Relaxed surfaces of HfInGa6Ni6 (R-3m)

Miller indices refer to the conventional cell with roughly a = 8.3 Å, c = 9.8 Å. A slab's termination, or an adsorbate's site, needn't be the most stable one. Unless it was free, the lattice is the bulk crystal's, which may come from another functional.

A (11-20) slab with O added as an adsorbate (Ga12Hf2In2Ni12O), relaxed in RPBE with the first 14 atoms held:
29
Lattice="5.988 0 0 -0.3596 8.3324 0 0 0 21.4795" pbc="T T F"
Ga 2.83 2.085 6.12
Ga 2.798 6.247 6.12
Ga 0.043 2.065 6.274
Ga 5.586 6.267 6.274
Ni 4.407 0.081 6.391
Ni 4.436 4.012 6.375
Ni 1.193 4.32 6.375
Ni 1.221 8.251 6.391
Hf 0 0 8.432
Ga 2.994 0 8.432
Ni 4.453 2.09 8.432
Ga -0.18 4.166 8.432
In 2.814 4.166 8.432
Ni 1.175 6.242 8.432
Ga 2.936 2.067 10.512
Ga -0.204 6.192 10.527
Ni 1.261 8.259 10.498
Ni 4.014 8.296 10.507
Ga 5.839 2.04 10.579
Ni 4.348 4.166 10.578
Ga 2.649 6.181 10.637
Ni 1.319 4.078 10.728
Ni 1.44 1.956 12.367
Ni 4.291 6.293 12.397
Ga -0.258 8.26 12.638
Hf -0.082 4.188 12.945
Ga 2.86 4.242 12.999
In 3.157 0.123 13.176
O 1.301 4.816 14.063

A (11-20) slab with O added as an adsorbate (Ga12Hf2In2Ni12O), relaxed in RPBE with the first 14 atoms held:
29
Lattice="5.988 0 0 -0.3596 8.3324 0 0 0 21.4795" pbc="T T F"
Ga 2.83 2.085 6.12
Ga 2.798 6.247 6.12
Ga 0.043 2.065 6.274
Ga 5.586 6.267 6.274
Ni 4.407 0.081 6.391
Ni 4.436 4.012 6.375
Ni 1.193 4.32 6.375
Ni 1.221 8.251 6.391
Hf 0 0 8.432
Ga 2.994 0 8.432
Ni 4.453 2.09 8.432
Ga -0.18 4.166 8.432
In 2.814 4.166 8.432
Ni 1.175 6.242 8.432
Ga -0.009 2.097 10.417
Ni 1.589 0.024 10.532
Ga 5.71 6.306 10.526
Ni 4.041 8.284 10.539
Ga 3.052 2.078 10.596
Ni 4.425 4.173 10.581
Ni 1.175 4.263 10.65
Ga 2.66 6.233 10.722
Ni 1.44 2.04 12.399
Ni 4.342 6.482 12.55
Ga 2.802 4.09 12.622
Ga 5.752 0.383 12.678
Hf 5.703 4.077 12.899
In 2.484 8.294 13.243
O 5.664 5.72 13.786

A (11-20) slab with O added as an adsorbate (Ga12Hf2In2Ni12O), relaxed in RPBE with the first 14 atoms held:
29
Lattice="5.988 0 0 -0.3596 8.3324 0 0 0 21.4795" pbc="T T F"
Ga 2.83 2.085 6.12
Ga 2.798 6.247 6.12
Ga 0.043 2.065 6.274
Ga 5.586 6.267 6.274
Ni 4.407 0.081 6.391
Ni 4.436 4.012 6.375
Ni 1.193 4.32 6.375
Ni 1.221 8.251 6.391
Hf 0 0 8.432
Ga 2.994 0 8.432
Ni 4.453 2.09 8.432
Ga -0.18 4.166 8.432
In 2.814 4.166 8.432
Ni 1.175 6.242 8.432
Ni 1.625 0.004 10.491
Ni 4.003 8.329 10.491
Ga 2.974 2.102 10.564
Ga 5.87 2.053 10.561
Ni 1.223 4.175 10.596
Ni 4.406 4.157 10.596
Ga 2.654 6.23 10.564
Ga -0.242 6.279 10.561
Ni 1.425 2.01 12.39
Ni 4.204 6.323 12.39
Ga 2.814 4.166 12.622
Ga 0 0 12.652
Hf -0.18 4.166 13.109
In 2.994 0 13.253
O -0.18 4.166 14.886
